Relaxed point defects in SiMg2O4 (Fd-3m)

Each is one defect in a periodic cell, named by the atoms that it adds and removes. Nearby atoms may have rearranged, and its site needn't be the most stable one. Unless it was free, the lattice is the bulk crystal's, which may come from another functional.

One interstitial Ag atom (AgMg24O48Si12, charge +1), loosely relaxed in r2SCAN:
85
Lattice="-8.0616 -4.0308 4.0308 -4.0308 4.0308 8.0616 -4.0308 8.0616 -4.0308" pbc="T T T"
O -6.077 5.992 -2.071
Mg -4.05 6.039 -2.038
Mg -6.023 8.045 -2.029
O -4.074 2.039 -0.054
O -8.052 6.002 -0.06
Mg -2.018 1.985 -0.011
Mg -8.04 3.987 0.019
O -5.974 3.973 -0.046
Mg -6.012 6.03 -0.021
O -3.964 5.987 0.035
O -10.099 4.078 0.05
O -6 8.058 0.055
Si -7.039 1.001 1.034
Si -11.09 5.021 1.002
Si -6.772 9.054 1.114
O -4.094 -0.167 2.043
Mg -10.07 0.012 2.025
O -8.004 0.044 1.984
O -6.11 2.017 2.022
O -1.954 2.033 2.026
O -10.083 2.062 2.034
Mg -3.988 2.067 1.951
O -12.036 4.052 1.971
Mg -5.969 4.11 1.953
O -3.966 4.079 1.978
O -10.115 5.963 1.999
Mg -8.043 6.04 2.02
O -5.974 6.116 2.044
O -7.878 8.123 1.994
O -8.09 3.944 2.134
Mg -10.175 7.995 2.096
Si -5.029 -1.276 2.917
Si -9.182 3.034 3.007
Si -5.011 7.061 3.034
O -6.198 -0.591 3.896
O -8.115 10.118 3.948
Mg -8.121 -0.074 4.032
O -8.344 2.001 4.011
Mg -6.608 2.568 4
Mg -12.064 4.016 4.028
O -10.065 4.009 3.993
Mg -3.971 4.088 4.023
O -6.041 4.306 4.045
Mg -10.077 6.04 4.042
O -12.143 6.083 3.99
O -5.977 8.009 4.004
Mg -8.043 8.078 4.033
O -8.078 -2.153 4.071
O -10.147 0.015 4.081
Ag -4.999 0.952 4.084
O -8.037 6.054 4.074
O -10.109 8.1 4.071
O -3.44 2.155 4.159
Si -11.073 1.007 5.032
Si -11.069 9.059 5.036
Si -7.062 5.155 5.053
O -7.98 4.072 5.933
O -10.136 1.976 6.009
O -6.058 2.089 6.039
Mg -10.066 4.026 6.048
O -6.09 6.048 6.031
Mg -14.088 7.98 6.008
O -12.004 8.097 6.008
O -8.117 -0.08 6.063
Mg -8.129 1.939 6.099
O -12.11 3.987 6.102
O -4.084 3.962 6.07
O -13.971 5.986 6.129
Mg -11.999 6.05 6.089
O -9.995 6.076 6.091
O -8.1 8.015 6.087
Si -9.077 -1.035 7.048
Si -5.049 3.024 7.034
Si -9.049 7.051 7.047
O -9.957 0.002 7.98
Mg -10.077 2.013 8.038
O -12.109 2.082 8.024
Mg -8.044 4.009 8.041
O -6.02 3.962 7.999
O -7.994 1.959 8.098
O -10.095 4.084 8.132
Mg -14.079 6.048 8.098
O -12.011 6.001 8.144
O -10.029 1.889 10
Mg -12.079 1.991 10.083

One interstitial Ag atom (AgMg24O48Si12, charge +3), loosely relaxed in r2SCAN:
85
Lattice="-8.0616 -4.0308 4.0308 -4.0308 4.0308 8.0616 -4.0308 8.0616 -4.0308" pbc="T T T"
Mg -2.049 4.042 -1.987
O -6.094 6.075 -1.983
Mg -4.025 6.079 -1.986
O -8.218 6.239 -0.093
Mg -2.049 2.007 -0.011
O -4.089 2.052 -0.049
Mg -8.071 4.025 0.05
O -6.016 4.024 -0.042
Mg -5.996 6.081 0.031
O -5.986 8.152 0.029
O -10.11 4.157 0.072
O -3.986 6.033 0.054
Si -7.055 1.023 0.99
Si -11.097 5.103 0.997
Si -6.737 9.167 1.047
O -4.065 -0.066 1.95
O -8.047 0.053 1.933
Mg -1.987 0.012 1.983
O -6.097 2.004 1.956
Mg -4.068 2.005 1.961
Mg -6.011 4.043 1.976
O -12.016 4.148 1.978
O -3.994 4.062 1.981
O -10.121 6.192 1.982
O -2.053 2.01 2.058
O -10.055 2.082 2.058
O -8.116 3.997 2.078
O -5.993 6.083 2.06
Mg -7.985 5.944 2.195
O -7.556 8.161 2.178
Si -5.084 -1.08 2.702
Si -9.112 3.038 3.012
Si -5.026 7.062 3.02
O -6.215 -0.075 3.52
Mg -6.232 2.139 3.948
O -12.118 6.209 3.935
Mg -8.202 0.012 4.005
O -8.175 2.054 3.971
O -10.024 4.027 3.985
Mg -12.036 4.053 4.022
Mg -4.085 4.059 4.036
O -5.969 8.031 4.011
O -8.102 10.11 3.998
O -8.034 -2.025 4.067
O -10.187 0.04 4.064
O -6.115 4.088 4.081
O -8.007 6.031 4.138
O -3.943 1.847 4.182
Mg -10.008 6.012 4.15
Mg -8.041 8.073 4.167
O -10.057 8.09 4.359
Ag -4.98 0.011 4.969
Si -11.12 1.01 5.032
Si -7.049 5.047 5.076
Si -11.077 9.115 5.179
O -8.394 -0.005 6.022
O -10.178 2.003 5.987
Mg -8.186 2.072 5.971
O -8.021 4.057 5.988
O -6.094 6.003 6.019
O -6.016 1.892 6.084
O -4.108 3.928 6.075
O -12.163 4.028 6.091
Mg -10.122 4.043 6.085
O -13.993 6.117 6.053
Mg -12.014 6.123 6.094
O -10.023 6.084 6.142
O -12.071 8.191 6.102
O -8.099 8.045 6.151
Mg -6.709 0.013 6.704
Si -9.216 -1.03 7.041
Si -5.033 2.982 7.063
Si -9.067 7.075 7.084
O -10.138 -0.105 8.035
Mg -10.13 1.963 7.978
O -12.161 2.055 8.004
O -6.015 3.938 7.98
Mg -8.058 4.033 8
O -7.971 1.876 8.082
O -10.127 4.057 8.126
O -12.039 6.03 8.125
Mg -14.085 6.082 8.102
Mg -12.138 2.003 10.049
O -10.088 1.969 9.956
Mg -10.099 0.012 10.094

One interstitial Ag atom (AgMg24O48Si12, charge -1), loosely relaxed in r2SCAN:
85
Lattice="-8.0616 -4.0308 4.0308 -4.0308 4.0308 8.0616 -4.0308 8.0616 -4.0308" pbc="T T T"
O -6.095 6.118 -1.996
Mg -4.041 6.064 -2.042
O -10.118 4.001 -0.056
O -8.056 6.099 -0.084
Mg -2.001 2.025 -0.014
O -4.01 2.089 -0.005
O -5.997 4.029 -0.014
Mg -8.073 4.061 -0.015
O -3.977 6.023 0.024
Mg -6.033 6.095 0.019
O -6.087 8.083 0.022
Si -11.084 5.014 0.841
Si -7.066 1.032 0.998
Si -6.984 9.088 0.981
O -10.066 6.068 1.458
O -6.087 2.001 1.927
O -2.068 2.117 1.947
O -12.007 4.115 1.907
O -3.99 4.097 1.935
O -7.962 8.139 1.936
O -4.079 -0.025 2.049
O -8.012 0.067 1.959
Mg -2.002 0.061 2.026
O -10.019 2.014 2.022
Mg -4.053 2.022 1.999
Mg -6.052 4.064 2.015
O -6.014 6.087 2.028
O -8.125 3.96 2.094
Mg -8.157 6.055 2.062
Si -5.011 -1.002 3.03
Si -9.029 2.897 3.009
Si -5.118 7.059 3.021
Ag -10.674 6.499 3.633
O -5.975 0.018 3.918
O -8.078 -2.077 3.995
Mg -8.035 -0.032 4.026
O -10.115 0.084 4.05
O -8.019 1.986 3.965
Mg -5.991 1.996 3.981
O -3.919 1.98 4.04
O -5.935 3.979 4.048
Mg -3.995 4.032 4.001
Mg -12.01 4.129 3.963
O -12.712 6.076 4.002
Mg -8.178 8.023 4.02
O -6.022 8.043 3.993
O -10.094 8.671 3.986
O -8.058 10.158 3.98
O -9.951 3.674 4.108
O -7.507 5.971 4.084
Mg -9.121 5.331 4.728
Si -11.089 1.028 5.011
Si -6.717 4.976 5.076
Si -11.109 9.272 5.053
O -7.912 4.142 5.928
Mg -5.925 0.072 5.959
O -10.132 1.931 6.042
Mg -8.042 2.022 6.04
O -5.981 2.125 6.003
O -14.155 6.017 6.026
Mg -12.017 6.108 5.956
Mg -6.052 8.046 6.018
O -12.011 8.183 5.952
O -8.169 -0.043 6.089
O -12.238 3.999 6.082
O -4.072 3.99 6.074
O -5.937 5.997 6.078
O -8.135 7.987 6.102
Mg -10.341 3.869 6.203
O -9.963 5.96 6.392
Si -9.269 -0.929 6.983
Si -5.019 3.004 7.047
Si -9.048 7.075 7.154
O -10.117 0.075 7.988
O -12.178 2.087 8.007
O -6.002 3.967 7.997
Mg -8.07 4.092 8.05
Mg -14.099 6.017 8.022
Mg -10.09 2.036 8.114
O -8.109 2.102 8.108
O -12.042 6.02 8.09
O -10.142 4.045 8.154
Mg -10.062 -0.028 10.034
Mg -12.028 2.04 10.073
O -10.019 2.058 10.146

One interstitial Ag atom (AgMg24O48Si12, atomic moments summing to 0.6 μB), loosely relaxed in r2SCAN:
85
Lattice="-8.0616 -4.0308 4.0308 -4.0308 4.0308 8.0616 -4.0308 8.0616 -4.0308" pbc="T T T"
O -6.092 6.105 -2.01
Mg -4.04 6.063 -2.041
O -8.069 6.098 -0.085
Mg -1.998 2.027 -0.015
O -4.032 2.08 -0.028
O -10.114 4.018 -0.042
O -6.003 4.022 -0.029
Mg -8.071 4.056 -0.016
O -3.979 6.014 0.024
Mg -6.039 6.081 0.005
O -6.106 8.08 0.024
Si -11.08 5.012 0.869
Si -7.063 1.031 1.005
Si -7.007 9.083 0.986
O -10.046 6.032 1.566
O -6.089 2 1.935
O -12.011 4.117 1.928
O -3.989 4.088 1.936
O -4.079 -0.026 2.039
O -8.008 0.069 1.966
Mg -2.012 0.053 2.017
O -10.026 2.029 2.029
Mg -4.056 2.019 1.994
O -2.063 2.105 1.961
Mg -6.044 4.056 2.005
Mg -8.093 6.061 2.017
O -6.004 6.088 2.026
O -7.974 8.125 1.952
O -8.123 3.971 2.099
Si -5.012 -0.996 3.018
Si -9.042 2.921 3.009
Si -5.104 7.063 3.017
Ag -10.672 6.503 3.618
O -5.98 0.001 3.934
O -8.05 -2.068 4.015
Mg -8.042 -0.023 4.03
O -8.045 2.01 3.976
Mg -6.004 2.004 3.983
O -3.936 1.976 4.047
O -5.943 4 4.041
Mg -3.993 4.034 3.998
Mg -12.072 4.082 3.98
O -12.662 6.051 4.017
O -6.007 8.049 3.992
Mg -8.102 8.063 4.014
O -10.062 8.559 4.025
O -8.068 10.165 3.979
O -10.114 0.075 4.053
O -9.993 3.749 4.08
O -7.553 6.003 4.065
Mg -9.112 5.316 4.743
Si -11.091 1.016 5.012
Si -6.719 5.005 5.057
Si -11.096 9.241 5.053
O -7.917 4.164 5.907
O -12.011 8.163 5.945
Mg -5.927 0.094 5.952
O -10.127 1.933 6.029
Mg -8.046 2.026 6.036
O -5.986 2.12 6.024
O -14.17 6.016 6.024
Mg -12.076 6.093 5.994
O -8.154 -0.055 6.103
O -12.237 4.009 6.068
O -4.071 4.002 6.07
O -5.938 6.014 6.062
O -8.132 7.985 6.09
Mg -10.352 3.858 6.212
O -10.002 5.994 6.311
Si -9.258 -0.948 6.994
Si -5.015 3.025 7.043
Si -9.058 7.077 7.13
O -10.105 0.055 7.994
O -12.165 2.093 7.997
O -6 3.982 7.993
Mg -8.062 4.083 8.042
Mg -14.1 6.033 8.033
Mg -10.07 2.027 8.11
O -8.074 2.077 8.097
O -10.135 4.056 8.144
O -12.041 6.019 8.094
Mg -10.07 -0.02 10.043
Mg -12.021 2.048 10.075
O -10.012 2.059 10.135
Mg -14.101 4.028 10.059

One interstitial Ag atom (AgMg24O48Si12, charge +2, atomic moments summing to 0.9 μB), loosely relaxed in r2SCAN:
85
Lattice="-8.0616 -4.0308 4.0308 -4.0308 4.0308 8.0616 -4.0308 8.0616 -4.0308" pbc="T T T"
Mg -2.038 4.043 -1.998
O -6.09 6.066 -1.994
Mg -4.029 6.073 -1.991
O -8.19 6.177 -0.109
Mg -2.044 2.012 -0.007
O -4.089 2.056 -0.044
Mg -8.075 4.04 0.04
O -6.012 4.021 -0.044
Mg -6.019 6.083 0.028
O -6 8.157 0.026
O -10.122 4.142 0.073
O -3.992 6.029 0.053
Si -7.069 1.017 1.001
Si -11.103 5.087 1.012
Si -6.773 9.174 1.044
O -8.074 0.056 1.919
O -4.062 -0.071 1.964
Mg -1.996 0.012 1.991
O -6.1 2.007 1.954
Mg -4.064 2.002 1.983
Mg -6.018 4.043 1.982
O -12.032 4.126 1.983
O -3.992 4.065 1.976
O -10.144 6.137 2.003
O -2.042 2.02 2.054
O -10.055 2.087 2.062
O -8.119 4.001 2.078
O -5.99 6.079 2.065
Mg -7.995 5.968 2.163
O -7.525 8.172 2.184
Si -5.08 -1.089 2.736
Si -9.107 3.041 3.016
Si -5.037 7.068 3.034
O -6.219 -0.087 3.489
O -12.123 6.197 3.939
Mg -8.175 0.01 3.985
O -8.162 2.059 3.97
Mg -6.199 2.117 3.959
O -10.031 4.016 3.995
Mg -4.076 4.045 4.039
Mg -12.052 4.053 4.026
O -5.956 8.029 4.038
O -8.111 10.121 3.999
O -8.035 -2.036 4.074
O -10.177 0.048 4.061
O -6.115 4.084 4.083
Mg -10.009 6.007 4.134
O -8.006 6.026 4.126
Mg -8.021 8.075 4.139
O -3.927 1.908 4.154
O -10.056 8.089 4.344
Ag -5.006 0.011 5
Si -11.117 1.012 5.032
Si -7.052 5.043 5.071
Si -11.08 9.109 5.17
O -8.379 -0.003 6.02
O -10.171 2.003 5.986
Mg -8.17 2.079 5.973
O -8.031 4.069 5.995
O -6.098 5.998 6.019
O -13.996 6.122 6.043
O -6.039 1.949 6.108
O -4.109 3.944 6.086
O -12.165 4.025 6.097
Mg -10.126 4.043 6.09
Mg -12.022 6.117 6.089
O -10.022 6.083 6.135
O -8.097 8.037 6.142
O -12.065 8.169 6.085
Mg -6.68 0.013 6.675
Si -9.205 -1.024 7.044
Si -5.048 2.999 7.067
Si -9.068 7.073 7.082
O -10.121 -0.084 8.029
O -12.159 2.049 8.004
Mg -10.125 1.968 7.985
Mg -8.062 4.033 8.016
O -6.019 3.959 7.996
O -7.974 1.888 8.087
O -10.132 4.06 8.129
O -12.039 6.036 8.123
Mg -14.087 6.069 8.093
O -10.078 1.962 9.96
Mg -10.097 0.012 10.092
Mg -12.129 2.016 10.051
